Relaxed structures from a DFT study of these cases:
- the reaction C4H10O3P* + H2 → BuPO3H2 + H* at a full inhibitor layer of butylphosphonic acid (bound by BuPO3H2 + OH* → PC4H10O3* + H2O; 5.4 per nm²) on amorphous Al2O3 with 7.2 OH per nm²
- H2 adsorbed on a full inhibitor layer of butylphosphonic acid (bound by BuPO3H2 + OH* → PC4H10O3* + H2O; 5.4 per nm²) on amorphous Al2O3 with 7.2 OH per nm²

They can include metastable forms and reference structures, such as a clean host or a free molecule. Learned potentials proposed many of the starting structures, and made any amorphous part.

A slab (Al36C20H59O70P5), relaxed in r2SCAN+rVV10 with the first 52 atoms held:
190
Lattice="10.3634 0 0 -0.0736 10.699 0 0 0 35" pbc="T T F"
H 0.559 4.656 6
H 9.607 0.713 6.198
H 5.632 10.403 6.731
O 0.467 5.129 6.828
O 9.748 10.666 6.761
H 9.216 6.821 7.071
O 5.081 10.394 7.52
H 5.85 3.325 7.611
H 1.074 0.032 7.696
O 8.667 6.339 7.703
O 9.895 2.857 7.856
O 7.309 9.059 7.923
O 7.394 1.112 8.008
O 5.21 2.731 8.013
O 2.407 3.369 8.13
Al 9.449 4.684 8.081
Al 1.776 5.05 8.104
O 2.843 6.349 8.106
Al 8.641 10.293 8.097
O 1.708 0.529 8.281
Al 1.059 2.227 8.485
Al 5.694 1.061 8.626
O 7.882 4.029 8.639
O 9.609 8.793 8.656
Al 8.473 2.212 8.85
Al 5.698 9.097 8.78
Al 8.071 7.672 8.858
O 3.776 9.044 9.201
Al 3.864 3.176 9.336
O 0.419 4.942 9.326
O 9.387 0.712 9.424
Al 3.141 7.388 9.432
O 4.031 1.361 9.509
O 6.329 7.542 9.528
Al 2.936 10.63 9.5
O 5.972 10.427 9.972
Al 6.879 4.149 10.114
O 0.801 2.328 10.245
O 5.134 4.168 10.174
Al 10.305 8.272 10.16
O 1.593 7.613 10.329
O 9.011 7.104 10.36
O 7.605 2.534 10.503
O 2.728 4.054 10.619
Al 0.226 0.58 10.739
O 4.096 6.629 10.674
Al 0.954 4.024 10.781
O 1.936 10.629 10.955
O 7.274 5.504 11.122
Al 5.875 6.843 11.183
O 9.971 9.604 11.252
Al 4.009 4.947 11.604
Al 8.903 5.938 11.707
Al 5.891 10.217 11.692
O 10.019 4.519 11.927
Al 8.24 1.941 12.049
Al 1.964 7.239 12.07
O 6.242 8.483 12.176
O 4.42 0.135 12.338
O 9.897 1.371 12.251
O 7.213 0.514 12.53
O 4.617 3.44 12.626
O 2.424 5.603 12.55
O 0.268 7.458 12.642
Al 2.544 10.338 12.637
O 5.25 5.88 12.659
Al 10.082 9.183 12.917
O 2.76 8.52 13.018
Al 4.174 1.791 13.068
O 2.486 1.472 13.223
O 7.749 3.224 13.217
O 8.584 5.98 13.474
O 0.892 10.313 13.491
Al 6.052 3.509 13.721
Al 0.766 1.388 13.756
Al 6.98 8.507 13.813
O 8.704 8.65 13.829
Al 9.406 4.363 13.865
O 5.559 1.833 14.218
Al 6.95 0.753 14.306
Al 2.124 5.198 14.281
Al 9.829 7.014 14.347
O 10.265 2.821 14.361
Al 5.013 6.054 14.366
O 0.415 5.464 14.582
O 6.232 9.864 14.743
H 2.75 3.833 14.771
O 3.354 6.503 14.8
O 6.161 7.313 14.825
Al 2.634 8.168 14.903
O 0.854 8.142 15.017
O 5.792 4.629 15.081
O 3.402 9.865 15.132
O 8.394 0.959 15.195
H 2.73 10.52 15.454
O 1.382 0.969 15.661
Al 9.099 2.458 15.665
O 8.484 4.088 15.695
H 6.61 6.996 15.673
H 0.576 8.39 15.909
O 9.135 7.363 16.025
Al 4.991 9.887 15.984
H 9.331 10.398 16.406
O 6.523 2.567 16.619
Al 6.909 4.346 16.552
O 7.154 6.179 16.841
O 2.662 8.01 16.802
O 5.049 0.61 16.91
P 0.644 0.95 16.99
O 10.038 2.134 17.13
H 9.568 4.87 17.143
O 5.059 8.585 17.146
O 10.056 10.314 17.069
P 8.541 6.717 17.247
P 5.706 1.785 17.666
O 9.482 5.587 17.807
P 3.835 7.835 17.757
O 4.234 6.372 17.978
H 2.666 1.437 18.067
H 8.033 8.806 18.139
H 7.581 0.456 18.275
C 1.735 0.955 18.389
O 4.625 2.556 18.367
O 7.003 4.225 18.389
C 8.387 7.871 18.586
H 1.896 10.616 18.628
H 5.02 6.252 18.749
H 0.104 8.445 18.733
C 6.878 1.078 18.839
H 7.464 1.922 19.212
H 7.578 7.498 19.222
H 3.664 9.661 19.215
H 0.868 2.703 19.299
H 2.252 8.612 19.268
C 3.345 8.619 19.306
C 9.663 8.107 19.393
C 1.164 1.696 19.605
H 5.053 3.209 19.567
O 5.959 6.135 19.688
P 6.539 4.736 19.753
H 9.998 7.166 19.84
H 6.236 9.933 19.834
C 6.222 0.313 20.002
H 5.149 0.533 20.035
H 0.252 1.201 19.958
H 9.101 10.076 19.996
H 3.32 5.966 20.264
H 3.063 2.322 20.376
O 5.512 3.723 20.354
H 8.687 5.399 20.447
C 9.407 9.142 20.48
C 3.791 8.039 20.65
C 2.176 1.8 20.741
H 4.873 7.9 20.673
H 8.385 3.705 20.789
H 1.099 9.748 20.808
C 7.947 4.707 20.859
H 2.507 0.798 21.039
C 3.102 6.728 21.015
H 2.016 6.882 20.996
H 8.549 8.818 21.082
H 7.896 0.541 21.344
C 6.809 0.678 21.363
H 3.555 8.786 21.417
C 0.241 9.393 21.382
H 6.63 1.743 21.537
H 1.287 3.543 21.666
C 1.596 2.532 21.943
H 0.547 8.481 21.898
H -0.031 5.779 21.963
H 0.019 10.148 22.139
H 0.717 2.013 22.335
C 7.6 5.041 22.31
H 6.302 9.487 22.341
H 4.61 6.042 22.396
H 7.198 6.06 22.36
C 3.534 6.229 22.385
H 5.121 0.008 22.543
C 6.129 10.556 22.492
H 6.801 4.374 22.645
H 3.034 5.295 22.646
H 2.325 2.617 22.75
C 9.903 5.924 22.957
H 9.514 6.945 23.005
H 9.199 3.9 23.188
C 8.798 4.918 23.25
H 3.309 6.963 23.164
H 6.623 0.132 23.461
H 0.357 5.844 23.675
H 8.452 5.052 24.279
